Relaxed surfaces of Zr6RuO (Pmc21)

Miller indices refer to the conventional cell with roughly a = 17.2 Å, b = 5.7 Å, c = 6.3 Å. A slab's termination, or an adsorbate's site, needn't be the most stable one. Unless it was free, the lattice is the bulk crystal's, which may come from another functional.

A (100) slab (4 O, 4 Ru and 24 Zr atoms), relaxed in r2SCAN with the first 14 atoms held:
32
Lattice="5.7633 0 0 0 6.2388 0 0 0 31.2112" pbc="T T F"
Zr 3.379 1.992 12.305
Zr 2.384 5.111 12.305
O 1.476 0.88 12.966
O 4.287 3.999 12.966
Zr 0.456 2.881 13.552
Zr 5.307 6 13.552
Zr 2.259 0.674 15.061
Zr 3.504 3.793 15.061
Zr 5.144 1.42 16.226
Zr 0.62 4.539 16.226
Ru 0.889 0.236 18.008
Zr 2.413 2.406 18.008
Ru 4.874 3.355 18.008
Zr 3.35 5.526 18.008
Zr 1.034 1.32 7.635
Zr 4.729 4.44 7.635
Ru 4.852 2.377 8.923
Ru 0.911 5.496 8.923
Zr 3.389 0.228 9.589
Zr 2.375 3.347 9.589
Zr 0.592 1.144 10.899
Zr 5.171 4.263 10.899
Zr 5.114 1.42 19.869
Zr 0.65 4.54 19.869
Zr 2.225 0.742 20.803
Zr 3.538 3.862 20.803
Zr 0.422 2.934 22.62
Zr 5.342 6.053 22.62
O 1.494 0.842 23.071
O 4.27 3.961 23.071
Zr 3.296 1.989 23.315
Zr 2.467 5.108 23.315

A (610) slab (16 O, 16 Ru and 96 Zr atoms), relaxed in r2SCAN:
128
Lattice="6.2388 0 0 0 38.7874 0 0 0 25.3287" pbc="T T F"
Ru 0.303 8.3 7.891
O 4.08 36.497 7.906
Ru 5.419 27.679 8.126
Zr 1.467 3.592 8.218
Zr 4.259 22.948 8.223
O 4.094 17.785 8.548
Zr 5.939 35.837 8.5
Zr 4.458 2.421 8.621
Zr 2.47 7.139 8.604
Zr 1.525 10.355 8.637
Zr 5.083 19.835 8.628
Zr 1.318 21.765 8.597
Zr 0.583 0.555 8.687
Zr 6.024 16.617 8.686
Zr 0.712 13.53 8.77
O 0.824 33.915 8.82
Zr 2.812 35.093 8.777
Zr 3.281 26.587 8.932
Zr 4.275 29.806 8.852
Zr 2.891 15.876 9.032
Zr 3.738 38.212 9.031
Zr 5.574 6.232 9.142
Zr 3.733 12.738 9.091
Zr 2.023 18.849 9.063
Zr 5.086 32.995 9.198
Zr 4.654 9.452 9.306
Zr 0.185 25.588 9.308
Ru 3.426 4.738 9.382
Zr 1.117 28.869 9.354
Ru 2.345 24.095 9.496
Zr 1.957 32.098 9.499
Ru 0.023 3.392 10.113
O 0.923 15.279 10.073
Ru 5.774 22.779 10.078
O 3.96 31.528 10.371
Zr 1.321 37.332 10.709
Zr 4.348 17.943 10.894
Zr 2.307 1.762 10.977
Zr 0.732 8.494 10.999
Zr 3.457 21.289 10.985
Zr 6.015 11.634 11.1
Zr 5.142 14.798 11.111
Zr 1.492 5.344 11.175
Zr 0.717 34.343 11.207
O 4.007 12.793 11.282
Zr 4.236 24.609 11.344
Zr 5.08 27.723 11.347
Zr 5.97 30.825 11.269
Zr 1.276 16.994 11.425
Zr 4.434 36.137 11.384
Zr 5.404 0.869 11.49
Zr 3.762 7.423 11.525
Zr 2.865 10.826 11.509
Zr 2.048 13.925 11.527
Zr 0.281 20.387 11.474
O 0.88 28.848 11.558
Zr 2.888 30.004 11.673
Zr 4.464 4.19 11.762
Zr 1.215 23.626 11.841
Zr 2.005 26.864 11.842
Zr 3.749 33.155 11.96
Ru 2.43 19.228 12.201
Ru 3.231 38.359 12.291
O 0.898 10.162 12.512
O 4.018 26.307 12.817
Ru 0.111 36.898 13.037
Ru 5.549 17.242 13.128
Zr 0.629 3.315 13.369
Zr 5.125 9.605 13.487
Zr 4.334 12.844 13.488
Zr 1.345 32.279 13.567
Zr 6.007 6.466 13.656
O 3.999 7.622 13.771
Zr 5.167 22.545 13.801
Zr 5.984 25.644 13.82
Zr 0.642 29.046 13.803
Zr 2.285 35.601 13.839
Zr 1.314 0.333 13.945
Zr 3.401 16.082 13.855
Zr 4.395 19.475 13.904
Zr 1.961 8.746 13.982
Zr 1.116 11.86 13.985
O 0.888 23.676 14.047
Zr 3.836 2.126 14.121
Zr 2.85 5.645 14.06
Zr 2.023 21.671 14.218
Zr 2.896 24.835 14.229
Zr 4.611 31.126 14.154
Zr 0.337 15.181 14.344
Zr 3.851 27.976 14.33
Zr 1.229 18.527 14.434
Zr 5.426 34.708 14.352
Zr 4.44 37.925 14.62
O 0.841 4.942 14.958
Ru 3.143 33.078 15.216
Ru 2.655 13.69 15.25
O 4.043 21.191 15.256
Zr 5.077 4.372 15.83
Ru 5.465 12.374 15.833
Ru 0.306 31.732 15.947
Zr 4.236 7.601 15.975
Zr 3.304 10.882 16.021
Zr 1.535 27.017 16.023
Zr 1.966 3.475 16.13
Zr 0.614 23.731 16.238
Zr 2.455 30.238 16.186
Zr 5.143 17.62 16.266
Zr 6.011 20.594 16.296
Zr 0.619 37.045 16.297
Zr 0.162 9.883 16.397
O 3.943 2.555 16.508
Zr 1.155 6.664 16.477
Zr 5.932 1.376 16.552
Zr 2.904 19.853 16.642
Zr 3.832 22.939 16.558
Zr 3.702 35.915 16.642
Zr 4.437 14.705 16.732
Zr 1.964 16.635 16.7
Zr 4.645 26.115 16.691
Zr 5.589 29.331 16.725
Zr 1.339 34.048 16.707
Zr 2.819 0.632 16.829
O 0.975 18.685 16.781
Zr 1.14 13.522 17.106
Zr 4.586 32.878 17.11
Ru 2.3 8.791 17.203
Ru 3.423 28.169 17.438
O 0.961 38.76 17.423

A (010) slab (8 O, 8 Ru and 48 Zr atoms), relaxed in r2SCAN:
64
Lattice="6.2388 0 0 0 17.5695 0 0 0 25.59" pbc="T T F"
Zr 0.267 0 7.786
Zr 2.123 2.949 7.796
Zr 3.703 5.887 7.839
Zr 3.703 11.683 7.839
Zr 2.123 14.621 7.796
Zr 5.455 8.785 7.884
Ru 2.518 0 8.306
O 4.011 3.824 8.45
Ru 3.213 8.785 8.53
O 4.011 13.746 8.45
Zr 4.36 1.733 9.34
Zr 4.36 15.836 9.34
Zr 1.372 6.963 9.384
Zr 1.372 10.606 9.384
Zr 5.962 4.302 9.522
Zr 5.962 13.268 9.522
Zr 1.237 1.684 10.378
Zr 2.863 4.327 10.442
Zr 2.863 13.242 10.442
Zr 1.237 15.885 10.378
Zr 4.511 7.065 10.466
Zr 4.511 10.505 10.466
Ru 0.218 8.785 10.794
Ru 5.553 0 10.885
O 0.884 3.665 11.408
O 0.884 13.904 11.408
Zr 0.626 5.8 12.192
Zr 0.626 11.77 12.192
Zr 3.386 0 12.265
Zr 5.119 3.003 12.287
Zr 2.361 8.785 12.322
Zr 5.119 14.567 12.287
Zr 0.267 0 13.325
Zr 1.999 3.003 13.303
Zr 5.48 8.785 13.268
Zr 1.999 14.567 13.303
Zr 3.746 5.8 13.398
Zr 3.746 11.77 13.398
O 4.003 3.665 14.182
O 4.003 13.904 14.182
Ru 2.433 0 14.705
Ru 3.338 8.785 14.796
Zr 5.982 4.327 15.148
Zr 1.392 7.065 15.124
Zr 1.392 10.505 15.124
Zr 5.982 13.242 15.148
Zr 4.357 1.684 15.212
Zr 4.357 15.885 15.212
Zr 2.843 4.302 16.068
Zr 2.843 13.268 16.068
Zr 4.492 6.963 16.206
Zr 4.492 10.606 16.206
Zr 1.241 1.733 16.25
Zr 1.241 15.836 16.25
O 0.892 3.824 17.14
Ru 0.094 8.785 17.06
O 0.892 13.746 17.14
Ru 5.637 0 17.284
Zr 2.335 8.785 17.706
Zr 3.387 0 17.804
Zr 5.243 2.949 17.794
Zr 0.584 5.887 17.751
Zr 0.584 11.683 17.751
Zr 5.243 14.621 17.794

A (201) slab (12 O, 12 Ru and 72 Zr atoms), relaxed in r2SCAN with the first 36 atoms held:
96
Lattice="5.7633 0 0 0 21.5495 0 0 0 30.0308" pbc="T T F"
O 1.476 4.683 11.834
Zr 3.379 5.865 12.358
O 1.476 14.398 12.587
Zr 2.259 2.855 12.879
Zr 5.211 8.307 13.449
Ru 1.012 10.422 13.451
Zr 3.35 21.199 13.454
Zr 3.504 17.793 13.749
Zr 0.62 19.175 13.682
Zr 0.456 5.364 13.805
Zr 3.379 14.503 13.875
Zr 0.456 16.035 13.878
Zr 0.553 12.923 13.997
Ru 0.889 0.199 14.228
Zr 5.144 2.337 14.162
Zr 3.442 10.965 14.216
O 4.287 6.489 14.377
Zr 2.384 7.672 14.901
O 4.287 16.204 15.13
Zr 3.504 4.662 15.422
Zr 2.413 1.456 15.998
Zr 0.553 10.113 15.992
Ru 4.751 12.228 15.994
Zr 5.144 20.981 16.225
Zr 5.307 7.17 16.348
Zr 2.259 19.599 16.292
Zr 2.384 16.309 16.419
Zr 5.307 17.841 16.422
Zr 5.211 14.729 16.54
Zr 0.62 4.144 16.705
Ru 4.874 2.005 16.772
Zr 2.321 12.771 16.759
O 1.476 8.296 16.92
Zr 3.379 9.478 17.444
O 1.476 18.01 17.673
Zr 2.259 6.468 17.966
O 1.508 10.607 8.032
Ru 1.621 6.071 8.231
Zr 2.088 20.686 8.23
Zr 5.183 4.818 8.456
Zr 0.674 8.755 8.536
Zr 3.362 17.365 8.532
Zr 0.555 15.62 8.678
Zr 0.18 1.737 8.808
Zr 0.444 12.218 8.844
Zr 3.387 14.118 8.823
Ru 1.006 18.171 8.88
Zr 3.271 10.759 9.066
Zr 5.019 20.268 9.162
O 4.206 2.991 9.318
Zr 3.439 7.236 9.427
Zr 2.304 3.98 9.804
O 4.293 12.537 10.107
Zr 3.463 1.052 10.373
Ru 5.113 8.79 10.69
Zr 0.633 6.474 10.801
Zr 2.392 19.292 10.927
Zr 5.216 17.45 11.048
Zr 2.296 15.966 11.166
Zr 5.263 3.6 11.271
Zr 5.329 14.239 11.283
Zr 2.364 12.693 11.359
Zr 5.237 11.18 11.536
Zr 0.635 0.558 11.55
Zr 2.319 9.114 11.631
Ru 4.846 19.973 11.734
Zr 5.199 11.965 18.548
Ru 1.027 14.089 18.476
Zr 3.431 3.275 18.552
Zr 3.541 21.398 18.814
Zr 0.61 1.205 18.856
Zr 0.479 8.985 18.911
Zr 3.351 18.09 18.982
Zr 0.441 19.624 18.99
Zr 0.492 16.551 19.141
Ru 0.885 3.804 19.312
Zr 5.157 5.933 19.324
Zr 3.424 14.669 19.327
O 4.33 10.119 19.502
Zr 2.428 11.288 19.942
O 4.293 19.762 20.151
Zr 3.592 8.221 20.472
Zr 2.406 5.133 20.977
Zr 0.559 13.843 21.022
Zr 2.461 1.615 21.129
Zr 5.166 3.179 21.236
Zr 2.337 19.919 21.294
Zr 5.464 10.897 21.371
Ru 4.642 15.856 21.352
Zr 5.158 21.424 21.451
Zr 2.281 16.637 21.646
Zr 0.672 7.721 21.705
Zr 5.096 18.354 21.678
O 1.498 12.081 21.801
Ru 4.747 6.055 21.891
Zr 3.377 13.178 22.064
